Relaxed structures: Pm-3n Nb3Pt(110) on Fd-3m Ti2C(110)

3 cells of Nb3Pt(110) on 2 of Ti2C(110), with [1-11] along [001]; the film is strained by −3.6% and −3.6% in the plane and +4.1% along its normal. The learned potential PET-MAD placed the film on the substrate, for up to three pairs of terminations. DFT then relaxed up to 6 Å on each side of the interface, with the rest of the substrate held and the rest of the film rigid, and the same atoms of each slab alone.

The interface (32 C, 72 Nb, 24 Pt and 64 Ti atoms), relaxed in r2SCAN+rVV10:
192
Lattice="0 8.6118 0 -12.179 0 0 0 0 40.32" pbc="T T F"
Ti -12.175 5.314 6.742
Ti -6.085 5.314 6.742
Ti -9.131 5.43 6.742
Ti -3.041 5.43 6.742
Ti -10.717 3.28 8.116
Ti -7.542 3.276 8.113
Ti -4.627 3.28 8.116
Ti -1.452 3.276 8.113
C -10.652 5.379 8.104
C -7.607 5.378 8.103
C -4.562 5.379 8.104
C -1.518 5.378 8.103
Ti -10.588 7.48 8.117
Ti -7.674 7.48 8.117
Ti -4.498 7.48 8.117
Ti -1.585 7.48 8.117
C -12.175 3.213 9.584
C -6.086 3.213 9.584
Ti -12.174 5.327 9.567
Ti -6.085 5.327 9.567
Ti -9.129 5.437 9.568
Ti -3.039 5.437 9.568
C -9.13 7.548 9.586
C -3.041 7.548 9.586
Ti -9.133 1.027 9.669
Ti -3.043 1.027 9.669
Ti -6.089 1.125 9.668
Ti 0.001 1.125 9.668
C -10.655 1.075 11.114
C -7.609 1.074 11.114
C -4.566 1.075 11.114
C -1.52 1.074 11.114
Ti -10.724 3.178 11.107
Ti -7.544 3.179 11.105
Ti -4.635 3.178 11.107
Ti -1.455 3.179 11.105
Ti -10.587 7.584 11.106
Ti -7.681 7.585 11.108
Ti -4.497 7.584 11.106
Ti -1.592 7.585 11.108
Ti -9.134 1.025 12.549
Ti -3.045 1.025 12.549
Ti -6.09 1.127 12.549
Ti 0 1.127 12.549
C -6.09 3.229 12.621
C 0 3.229 12.621
C -9.134 7.535 12.621
C -3.045 7.535 12.621
Ti -6.09 5.331 12.694
Ti 0 5.331 12.694
Ti -9.134 5.434 12.694
Ti -3.045 5.434 12.694
Ti -7.553 3.286 14.116
Ti -4.637 3.281 14.118
Ti -1.452 3.29 14.139
C -7.627 5.382 14.145
C -4.57 5.375 14.124
C -1.524 5.382 14.14
Ti -4.508 7.472 14.104
Ti -1.595 7.473 14.122
Ti -10.739 3.298 14.169
C -10.658 5.383 14.172
Ti -10.589 7.469 14.167
Ti -7.704 7.473 14.166
C -6.098 3.201 15.608
Ti -6.093 5.324 15.569
Ti -0.025 5.343 15.619
Ti -9.127 5.431 15.65
Ti -3.062 5.416 15.584
C -3.052 7.537 15.602
Ti -9.187 0.989 15.733
Ti -3.066 1.014 15.696
Ti -6.132 1.119 15.678
Ti -0.022 1.154 15.739
C -0.011 3.25 15.688
C -9.171 7.513 15.722
C -7.652 1.055 17.101
C -4.621 1.054 17.095
C -1.582 1.081 17.134
Ti -7.58 3.191 17.124
Ti -4.648 3.16 17.145
Ti -4.54 7.556 17.088
C -10.687 1.106 17.165
Ti -1.515 3.199 17.185
Ti -1.62 7.572 17.154
Ti -10.771 3.238 17.292
Ti -10.614 7.574 17.329
Ti -7.718 7.551 17.275
Nb -6.255 5.336 18.421
Ti -9.151 1.05 18.613
Ti -3.177 0.985 18.621
Ti -6.145 1.113 18.562
Ti -0.053 1.167 18.582
C -6.154 3.189 18.644
Nb -3.101 5.267 18.604
C -3.091 7.468 18.608
C -0.124 3.243 18.781
Nb -12.155 5.386 18.825
C -9.091 7.587 18.875
Nb -9.226 5.434 19.011
Nb -4.827 7.217 19.838
Nb -7.889 3.055 20.041
Nb -1.418 7.527 19.966
Nb -1.803 3.013 20.22
Nb -4.802 3.392 20.249
Nb -10.871 3.207 20.44
Nb -10.572 8.022 20.378
Nb -7.648 7.766 20.579
Pt -6.799 5.338 21.087
Pt -0.123 1.143 21.341
Pt -2.957 0.789 21.446
Nb -5.532 0.872 21.359
Pt -3.055 5.248 21.405
Pt -11.341 5.968 21.52
Nb -9.184 1.323 22.192
Nb -9.309 4.419 22.28
Pt -6.744 2.837 22.376
Nb -0.814 4.174 22.424
Nb -4.884 7.161 22.506
Nb -1.587 7.254 22.556
Nb -3.379 2.888 23.311
Nb -9.37 7.265 23.316
Nb -5.157 4.558 23.42
Nb -1.335 1.512 23.637
Nb -7.349 5.897 23.619
Nb -11.392 8.597 23.598
Nb -6.867 0.158 23.966
Nb -10.923 2.897 24.015
Nb -11.875 5.69 24.319
Nb -3.84 0.061 24.373
Nb -2.735 5.79 24.368
Nb -8.039 2.887 24.538
Pt -9.396 0.799 25.303
Pt -5.337 2.237 25.305
Pt -1.277 3.67 25.303
Pt -9.396 5.108 25.305
Pt -5.336 6.541 25.303
Pt -1.277 7.978 25.305
Nb -11.93 1.524 26.269
Nb -2.802 1.514 26.27
Nb -6.862 4.385 26.27
Nb -3.81 4.394 26.269
Nb -10.922 7.256 26.27
Nb -7.87 7.265 26.269
Nb -5.338 0.081 27.204
Nb -7.366 1.519 27.205
Nb -9.398 2.952 27.204
Nb -11.426 4.39 27.205
Nb -1.279 5.822 27.204
Nb -3.307 7.261 27.205
Nb -9.898 0.088 28.14
Nb -0.773 0.078 28.139
Nb -4.833 2.949 28.139
Nb -1.779 2.959 28.14
Nb -8.892 5.819 28.139
Nb -5.838 5.829 28.14
Pt -3.308 0.799 29.08
Pt -11.424 2.239 29.077
Pt -7.367 3.67 29.08
Pt -3.304 5.109 29.077
Pt -11.427 6.541 29.08
Pt -7.364 7.98 29.077
Nb -8.872 1.545 30.063
Nb -5.863 1.494 30.055
Nb -9.922 4.364 30.055
Nb -0.753 4.415 30.063
Nb -1.803 7.235 30.055
Nb -4.813 7.286 30.063
Nb -11.425 0.082 30.953
Nb -1.275 1.518 30.953
Nb -3.305 2.953 30.953
Nb -5.334 4.389 30.953
Nb -7.365 5.824 30.953
Nb -9.394 7.259 30.953
Nb -6.864 0.08 31.928
Nb -3.811 0.084 31.941
Nb -10.923 2.95 31.928
Nb -7.87 2.955 31.941
Nb -11.93 5.825 31.941
Nb -2.804 5.821 31.928
Pt -9.425 0.756 32.797
Pt -5.302 2.274 32.786
Pt -1.306 3.626 32.797
Pt -9.362 5.145 32.786
Pt -5.365 6.497 32.797
Pt -1.243 8.015 32.786
Nb -11.927 1.515 33.684
Nb -2.79 1.512 33.693
Nb -6.849 4.383 33.693
Nb -3.807 4.386 33.684
Nb -10.909 7.253 33.693
Nb -7.867 7.256 33.684

The strained slab of Pm-3n Nb3Pt(110) alone (72 Nb and 24 Pt atoms), relaxed in r2SCAN+rVV10:
96
Lattice="0 8.6118 0 -12.179 0 0 0 0 28" pbc="T T F"
Nb -11.035 6.595 6.612
Nb -3.898 4.417 6.725
Nb -11.569 4.051 7.387
Nb -1.468 5.563 7.428
Nb -9.315 2.584 7.701
Nb -3.825 7.02 7.71
Nb -2.044 2.674 8.104
Nb -8.885 5.471 8.135
Nb -0.837 8.329 8.116
Nb -4.997 2.725 8.226
Nb -10.144 8.282 8.231
Pt -6.074 5.394 8.306
Nb -7.439 7.691 8.895
Pt -3.437 0.554 9.095
Pt -11.65 1.907 9.074
Pt -7.437 3.222 9.294
Pt -3.469 4.749 9.342
Pt -11.561 6.153 9.251
Nb -9.033 1.111 10.123
Nb -5.933 1.148 10.114
Nb -0.96 4.049 10.123
Nb -10.033 4.059 10.107
Nb -1.916 6.948 10.099
Nb -5.033 6.925 10.178
Nb -1.433 1.151 11.006
Nb -7.523 5.446 10.98
Nb -9.509 6.92 10.977
Nb -11.562 8.344 11.04
Nb -3.453 2.593 11.077
Nb -5.457 4.029 11.089
Nb -11.067 2.561 11.923
Nb -8.025 2.586 12.035
Nb -12.081 5.451 12.009
Nb -2.943 5.516 12.018
Nb -7.017 8.317 11.956
Nb -3.935 8.378 12.018
Pt -9.539 0.448 12.938
Pt -5.48 1.886 12.94
Pt -1.42 3.319 12.938
Pt -9.539 4.757 12.94
Pt -5.48 6.19 12.938
Pt -1.42 7.627 12.94
Nb -12.073 1.173 13.903
Nb -2.946 1.163 13.905
Nb -7.005 4.034 13.905
Nb -3.953 4.043 13.903
Nb -11.065 6.904 13.905
Nb -8.013 6.914 13.903
Nb -7.509 1.168 14.84
Nb -9.541 2.601 14.838
Nb -11.569 4.039 14.84
Nb -1.422 5.471 14.838
Nb -3.45 6.909 14.84
Nb -5.482 8.342 14.838
Nb -4.976 2.598 15.774
Nb -1.922 2.608 15.775
Nb -9.036 5.468 15.774
Nb -5.982 5.478 15.775
Nb -10.041 8.349 15.775
Nb -0.916 8.339 15.774
Pt -3.451 0.448 16.715
Pt -11.567 1.887 16.712
Pt -7.51 3.319 16.715
Pt -3.448 4.758 16.712
Pt -11.57 6.189 16.715
Pt -7.507 7.629 16.712
Nb -6.006 1.143 17.69
Nb -9.015 1.194 17.698
Nb -10.066 4.013 17.69
Nb -0.896 4.064 17.698
Nb -4.956 6.935 17.698
Nb -1.946 6.884 17.69
Nb -1.418 1.167 18.587
Nb -3.449 2.602 18.588
Nb -5.478 4.038 18.587
Nb -7.508 5.473 18.588
Nb -9.537 6.908 18.587
Nb -11.568 8.343 18.588
Nb -11.066 2.599 19.562
Nb -8.014 2.604 19.575
Nb -12.073 5.474 19.575
Nb -2.947 5.47 19.562
Nb -7.007 8.341 19.562
Nb -3.954 8.345 19.575
Pt -9.568 0.405 20.432
Pt -5.446 1.923 20.42
Pt -1.449 3.275 20.432
Pt -9.505 4.794 20.42
Pt -5.508 6.146 20.432
Pt -1.386 7.664 20.42
Nb -12.07 1.164 21.319
Nb -2.933 1.161 21.328
Nb -6.993 4.031 21.328
Nb -3.951 4.034 21.319
Nb -11.052 6.902 21.328
Nb -8.01 6.905 21.319

The interface (32 C, 72 Nb, 24 Pt and 64 Ti atoms), relaxed in r2SCAN+rVV10:
192
Lattice="0 8.6118 0 -12.179 0 0 0 0 40.32" pbc="T T F"
Ti -12.177 1.136 6.848
Ti -6.088 1.136 6.848
C -12.172 3.052 6.8
C -6.082 3.052 6.8
Ti -9.133 0.985 6.905
Ti -3.043 0.985 6.905
Ti -10.752 3.211 8.175
Ti -7.51 3.213 8.17
Ti -4.662 3.211 8.175
Ti -1.421 3.213 8.17
C -10.653 1.091 8.262
C -7.609 1.091 8.259
C -4.564 1.091 8.262
C -1.519 1.091 8.259
Ti -10.583 7.594 8.263
Ti -7.683 7.596 8.262
Ti -4.493 7.594 8.263
Ti -1.594 7.596 8.262
Ti -9.131 1.032 9.72
Ti -3.042 1.032 9.72
Ti -12.176 1.127 9.712
Ti -6.086 1.127 9.712
C -12.177 3.244 9.713
C -6.087 3.244 9.713
C -9.132 7.522 9.732
C -3.042 7.522 9.732
Ti -6.09 5.336 9.831
Ti 0 5.336 9.831
Ti -9.134 5.428 9.815
Ti -3.045 5.428 9.815
Ti -10.727 3.28 11.243
Ti -7.542 3.279 11.24
Ti -4.637 3.28 11.243
Ti -1.452 3.279 11.24
Ti -10.59 7.486 11.248
Ti -4.501 7.486 11.248
C -10.655 5.381 11.259
C -7.611 5.381 11.258
C -4.566 5.381 11.259
C -1.521 5.381 11.258
Ti -7.679 7.486 11.25
Ti -1.59 7.486 11.25
Ti -6.09 5.331 12.691
Ti 0 5.331 12.691
Ti -9.134 5.434 12.691
Ti -3.045 5.434 12.691
Ti -9.134 1.025 12.835
Ti -3.045 1.025 12.835
Ti -6.09 1.127 12.835
Ti 0 1.127 12.835
C -6.09 3.229 12.763
C 0 3.229 12.763
C -9.134 7.535 12.763
C -3.045 7.535 12.763
C -10.655 1.09 14.279
C -7.612 1.092 14.259
C -4.568 1.06 14.276
C -1.512 1.065 14.306
Ti -10.734 3.185 14.311
Ti -7.534 3.182 14.276
Ti -4.628 3.155 14.277
Ti -1.429 3.159 14.34
Ti -10.597 7.612 14.277
Ti -7.68 7.612 14.255
Ti -4.505 7.578 14.262
Ti -1.598 7.577 14.279
Ti -3.046 0.984 15.747
Ti -9.12 1.07 15.72
Ti -6.097 1.12 15.705
Ti -12.154 1.11 15.767
C -6.086 3.188 15.811
Ti -6.05 5.286 15.788
Ti -9.136 5.484 15.811
C -3.071 7.464 15.752
C -9.151 7.58 15.753
C -12.161 3.201 15.905
Ti -12.159 5.305 15.929
Ti -3 5.363 15.852
Ti -7.626 3.291 17.238
C -4.536 5.316 17.244
C -7.544 5.453 17.162
Ti -7.647 7.567 17.157
Ti -4.619 3.21 17.285
Ti -10.592 3.344 17.327
C -10.592 5.481 17.307
Ti -4.537 7.425 17.276
Ti -1.633 7.419 17.277
Ti -10.546 7.612 17.338
C -1.464 5.319 17.353
Ti -1.348 3.176 17.583
Pt -3.176 0.873 18.382
Pt -0.139 0.421 18.538
Ti -6.064 5.381 18.665
Ti -3.042 5.408 18.728
Ti -8.97 5.659 18.652
Ti -12.032 5.655 18.831
C -3.134 7.47 18.827
C -9.079 7.746 18.867
Nb -9.21 1.251 19.095
Pt -3.371 3.104 19.541
Pt -11.572 2.717 19.59
Pt -7.066 7.903 19.62
Pt -7.429 3.432 19.788
Nb -5.671 1.513 20.068
Nb -4.63 7.263 20.387
Nb -1.63 7.45 20.372
Nb -9.849 4.373 20.597
Nb -1.168 4.378 20.654
Nb -9.428 7.359 21.077
Nb -1.44 1.473 21.222
Nb -11.409 0.336 21.276
Nb -5.229 4.503 21.398
Nb -7.357 5.844 21.436
Nb -3.322 3.011 22.016
Nb -6.862 0.202 22.215
Nb -11.893 5.938 22.207
Nb -7.909 2.897 22.325
Nb -10.967 3.035 22.349
Nb -2.796 5.945 22.316
Nb -3.815 0.139 22.391
Pt -9.401 0.841 23.302
Pt -5.44 2.285 23.33
Pt -9.394 5.194 23.282
Pt -5.385 6.625 23.265
Pt -1.232 8.046 23.273
Pt -1.189 3.769 23.447
Nb -11.952 1.557 24.207
Nb -10.893 7.311 24.192
Nb -7.87 7.348 24.157
Nb -2.774 1.527 24.33
Nb -6.884 4.451 24.262
Nb -3.848 4.548 24.304
Nb -5.336 0.152 25.18
Nb -7.364 1.59 25.181
Nb -9.396 3.023 25.18
Nb -11.423 4.461 25.181
Nb -1.276 5.893 25.18
Nb -3.304 7.331 25.181
Nb -0.77 0.149 26.116
Nb -9.896 0.159 26.117
Nb -4.83 3.02 26.116
Nb -1.776 3.03 26.117
Nb -8.89 5.89 26.116
Nb -5.836 5.9 26.117
Pt -3.304 0.87 27.077
Pt -11.424 2.308 27.079
Pt -7.364 3.741 27.077
Pt -3.304 5.178 27.079
Pt -11.423 6.611 27.077
Pt -7.364 8.049 27.079
Nb -8.889 1.585 28.044
Nb -5.838 1.595 28.043
Nb -9.897 4.465 28.043
Nb -0.77 4.456 28.044
Nb -4.83 7.326 28.044
Nb -1.778 7.336 28.043
Nb -11.419 0.151 28.957
Nb -1.273 1.584 28.958
Nb -3.3 3.022 28.957
Nb -5.332 4.455 28.958
Nb -7.36 5.893 28.957
Nb -9.392 7.325 28.958
Nb -6.865 0.142 29.934
Nb -3.804 0.166 29.937
Nb -10.925 3.013 29.934
Nb -7.864 3.037 29.937
Nb -11.924 5.907 29.937
Nb -2.805 5.884 29.934
Pt -9.418 0.831 30.787
Pt -5.307 2.346 30.788
Pt -1.299 3.701 30.787
Pt -9.367 5.216 30.788
Pt -5.359 6.572 30.787
Pt -1.247 8.087 30.788
Nb -11.932 1.588 31.904
Nb -2.799 1.591 31.906
Nb -6.858 4.461 31.906
Nb -3.813 4.459 31.904
Nb -10.918 7.332 31.906
Nb -7.872 7.329 31.904
Nb -5.335 0.153 32.637
Nb -7.361 1.59 32.645
Nb -9.394 3.024 32.637
Nb -11.421 4.461 32.645
Nb -1.275 5.894 32.637
Nb -3.301 7.331 32.645
Nb -0.83 0.088 33.593
Nb -9.851 0.231 33.592
Nb -4.889 2.959 33.593
Nb -1.732 3.101 33.592
Nb -8.949 5.83 33.593
Nb -5.791 5.972 33.592

The strained slab of Pm-3n Nb3Pt(110) alone (72 Nb and 24 Pt atoms), relaxed in r2SCAN+rVV10:
96
Lattice="0 8.6118 0 -12.179 0 0 0 0 26.88" pbc="T T F"
Pt -3.392 0.789 6.544
Pt -11.41 2.394 6.537
Pt -7.46 3.658 6.546
Pt -3.288 5.269 6.541
Pt -11.512 6.537 6.541
Pt -7.353 8.137 6.542
Nb -9.014 1.477 7.134
Nb -5.795 1.706 7.133
Nb -0.892 4.343 7.139
Nb -9.858 4.579 7.129
Nb -4.95 7.218 7.136
Nb -1.734 7.446 7.13
Nb -11.448 0.147 8.266
Nb -1.298 1.583 8.264
Nb -3.328 3.019 8.264
Nb -5.358 4.453 8.262
Nb -7.388 5.887 8.262
Nb -9.417 7.323 8.268
Nb -3.887 0.073 9.1
Nb -6.835 0.224 9.1
Nb -7.945 2.941 9.102
Nb -10.896 3.095 9.099
Nb -12.003 5.816 9.1
Nb -2.775 5.966 9.1
Pt -9.436 0.85 10.066
Pt -5.342 2.317 10.065
Pt -1.318 3.721 10.07
Pt -9.402 5.186 10.064
Pt -5.378 6.591 10.065
Pt -1.284 8.058 10.065
Nb -2.851 1.542 11.02
Nb -11.928 1.625 11.021
Nb -6.911 4.413 11.021
Nb -3.813 4.498 11.021
Nb -10.97 7.283 11.022
Nb -7.869 7.367 11.021
Nb -5.361 0.146 11.95
Nb -7.388 1.585 11.951
Nb -9.42 3.017 11.95
Nb -11.448 4.455 11.951
Nb -1.301 5.888 11.95
Nb -3.329 7.326 11.951
Nb -0.795 0.143 12.886
Nb -9.92 0.153 12.887
Nb -4.855 3.014 12.886
Nb -1.801 3.024 12.887
Nb -8.915 5.885 12.886
Nb -5.861 5.895 12.887
Pt -3.329 0.865 13.847
Pt -11.448 2.302 13.849
Pt -7.388 3.735 13.847
Pt -3.329 5.173 13.849
Pt -11.448 6.606 13.847
Pt -7.389 8.044 13.849
Nb -8.914 1.58 14.815
Nb -5.862 1.589 14.813
Nb -9.922 4.46 14.813
Nb -0.795 4.45 14.815
Nb -4.854 7.321 14.815
Nb -1.803 7.33 14.813
Nb -11.444 0.146 15.727
Nb -1.298 1.579 15.728
Nb -3.325 3.017 15.727
Nb -5.357 4.449 15.728
Nb -7.385 5.887 15.727
Nb -9.417 7.32 15.728
Nb -6.89 0.137 16.705
Nb -3.829 0.16 16.707
Nb -10.95 3.008 16.705
Nb -7.889 3.031 16.707
Nb -11.949 5.902 16.707
Nb -2.83 5.878 16.705
Pt -9.443 0.825 17.557
Pt -5.332 2.34 17.558
Pt -1.324 3.696 17.557
Pt -9.392 5.211 17.558
Pt -5.383 6.566 17.557
Pt -1.272 8.081 17.558
Nb -11.957 1.583 18.674
Nb -2.823 1.585 18.676
Nb -6.883 4.456 18.676
Nb -3.838 4.453 18.674
Nb -10.943 7.326 18.676
Nb -7.897 7.324 18.674
Nb -5.36 0.148 19.407
Nb -7.386 1.585 19.415
Nb -9.419 3.018 19.407
Nb -11.446 4.455 19.415
Nb -1.3 5.889 19.407
Nb -3.326 7.326 19.415
Nb -0.855 0.083 20.363
Nb -9.876 0.225 20.362
Nb -4.914 2.954 20.363
Nb -1.756 3.096 20.362
Nb -8.974 5.824 20.363
Nb -5.816 5.966 20.362

The interface (32 C, 72 Nb, 24 Pt and 64 Ti atoms), relaxed in r2SCAN+rVV10:
192
Lattice="0 8.6118 0 -12.179 0 0 0 0 40.32" pbc="T T F"
Ti -12.177 1.136 6.819
Ti -6.088 1.136 6.819
C -12.172 3.052 6.771
C -6.082 3.052 6.771
Ti -9.133 0.985 6.876
Ti -3.043 0.985 6.876
Ti -10.752 3.211 8.147
Ti -7.51 3.213 8.141
Ti -4.662 3.211 8.147
Ti -1.421 3.213 8.141
C -10.653 1.091 8.233
C -7.609 1.091 8.231
C -4.564 1.091 8.233
C -1.519 1.091 8.231
Ti -10.583 7.594 8.234
Ti -7.683 7.596 8.233
Ti -4.493 7.594 8.234
Ti -1.594 7.596 8.233
Ti -9.131 1.032 9.691
Ti -3.042 1.032 9.691
Ti -12.176 1.127 9.683
Ti -6.086 1.127 9.683
C -12.177 3.244 9.684
C -6.087 3.244 9.684
C -9.132 7.522 9.703
C -3.042 7.522 9.703
Ti -6.09 5.336 9.803
Ti 0 5.336 9.803
Ti -9.134 5.428 9.786
Ti -3.045 5.428 9.786
Ti -10.727 3.28 11.214
Ti -7.542 3.279 11.212
Ti -4.637 3.28 11.214
Ti -1.452 3.279 11.212
C -10.655 5.381 11.23
C -7.611 5.381 11.229
C -4.566 5.381 11.23
C -1.521 5.381 11.229
Ti -10.59 7.486 11.22
Ti -7.679 7.486 11.222
Ti -4.501 7.486 11.22
Ti -1.59 7.486 11.222
C -6.09 3.229 12.734
C 0 3.229 12.734
Ti -6.09 5.331 12.662
Ti 0 5.331 12.662
Ti -9.134 5.434 12.662
Ti -3.045 5.434 12.662
C -9.134 7.535 12.734
C -3.045 7.535 12.734
Ti -9.134 1.025 12.807
Ti -3.045 1.025 12.807
Ti -6.09 1.127 12.807
Ti 0 1.127 12.807
C -10.667 1.075 14.247
C -7.608 1.085 14.236
Ti -10.733 3.166 14.246
Ti -7.522 3.189 14.246
Ti -4.614 3.173 14.242
Ti -10.595 7.593 14.24
Ti -7.685 7.585 14.232
C -4.565 1.074 14.253
C -1.531 1.076 14.271
Ti -1.449 3.162 14.26
Ti -4.478 7.595 14.282
Ti -1.601 7.603 14.287
Ti -9.113 1.024 15.663
Ti -3.084 1.036 15.746
Ti -0.003 1.119 15.715
Ti -6.101 1.159 15.701
C -6.039 3.277 15.738
C -9.157 7.523 15.742
C -12.177 3.199 15.785
Ti -9.112 5.427 15.79
Ti -6.02 5.355 15.824
C -3.021 7.561 15.847
Ti -12.173 5.281 15.859
Ti -3.034 5.469 15.87
C -10.617 5.306 17.228
C -7.544 5.43 17.196
Ti -7.685 7.497 17.236
Ti -10.691 3.169 17.304
Ti -1.526 3.234 17.25
Ti -4.614 3.25 17.327
Ti -7.466 3.359 17.267
C -4.57 5.381 17.317
C -1.503 5.379 17.271
Ti -10.594 7.442 17.288
Ti -4.455 7.514 17.398
Ti -1.577 7.503 17.418
Nb -5.925 1.046 18.471
Nb -8.636 1.41 18.533
Ti -9.014 5.354 18.635
Ti -12.143 5.026 18.725
Ti -3.072 5.473 18.715
Ti -6.091 5.5 18.777
C -9.257 7.566 18.784
C -2.976 7.545 19.014
Nb -3.2 1.02 19.249
Nb -0.276 2.023 19.511
Nb -10.409 0.456 19.987
Nb -2.2 3.587 20.089
Nb -7.608 7.724 20.068
Nb -6.809 3.286 20.257
Nb -9.887 3.444 20.36
Nb -10.701 6.506 20.445
Nb -1.411 6.928 20.455
Nb -4.178 7.247 20.94
Pt -5.574 0.844 20.966
Pt -8.237 5.493 21.379
Pt -0.062 4.355 21.482
Pt -8.273 1.401 21.562
Pt -4.206 2.953 21.569
Pt -0.078 0.04 21.806
Nb -5.668 5.085 22.091
Nb -1.703 2.078 22.295
Nb -2.67 5.232 22.388
Nb -10.783 2.205 22.478
Nb -9.683 7.748 22.524
Nb -6.647 7.811 22.632
Nb -10.217 5.008 23.348
Nb -4.165 0.735 23.382
Nb -6.194 2.164 23.413
Nb -8.208 3.572 23.352
Nb -0.132 6.393 23.405
Nb -2.2 7.84 23.375
Nb -4.658 6.427 24.169
Nb -8.713 0.707 24.312
Nb -3.646 3.6 24.282
Nb -0.653 3.587 24.271
Nb -11.763 0.738 24.397
Nb -7.721 6.385 24.411
Pt -2.142 1.41 25.269
Pt -10.261 2.848 25.27
Pt -6.201 4.281 25.269
Pt -2.142 5.718 25.27
Pt -10.261 7.151 25.269
Pt -6.201 8.589 25.27
Nb -7.727 2.125 26.236
Nb -4.675 2.134 26.234
Nb -11.786 4.995 26.236
Nb -8.735 5.005 26.234
Nb -3.667 7.866 26.236
Nb -0.615 7.876 26.234
Nb -10.263 0.692 27.169
Nb -0.112 2.13 27.17
Nb -2.143 3.562 27.169
Nb -4.171 5 27.17
Nb -6.203 6.433 27.169
Nb -8.231 7.871 27.17
Nb -5.697 0.689 28.104
Nb -2.643 0.699 28.106
Nb -9.757 3.559 28.104
Nb -6.703 3.569 28.106
Nb -10.763 6.44 28.106
Nb -1.638 6.43 28.104
Pt -8.232 1.41 29.045
Pt -4.169 2.849 29.043
Pt -0.113 4.28 29.045
Pt -8.229 5.72 29.043
Pt -4.172 7.151 29.045
Pt -0.11 8.59 29.043
Nb -10.787 2.104 30.02
Nb -1.618 2.155 30.028
Nb -5.677 5.026 30.028
Nb -2.668 4.975 30.02
Nb -6.728 7.845 30.02
Nb -9.737 7.897 30.028
Nb -4.17 0.693 30.919
Nb -6.199 2.129 30.918
Nb -8.23 3.563 30.919
Nb -10.259 4.999 30.918
Nb -0.111 6.434 30.919
Nb -2.139 7.87 30.918
Nb -11.788 0.69 31.893
Nb -8.735 0.695 31.906
Nb -3.669 3.561 31.893
Nb -0.616 3.565 31.906
Nb -7.728 6.432 31.893
Nb -4.675 6.436 31.906
Pt -6.167 0.014 32.751
Pt -2.17 1.366 32.762
Pt -10.227 2.885 32.751
Pt -6.23 4.237 32.762
Pt -2.107 5.755 32.751
Pt -10.29 7.107 32.762
Nb -4.672 2.126 33.65
Nb -8.732 4.996 33.65
Nb -0.613 7.867 33.65
Nb -7.714 2.122 33.658
Nb -11.774 4.993 33.658
Nb -3.655 7.864 33.658
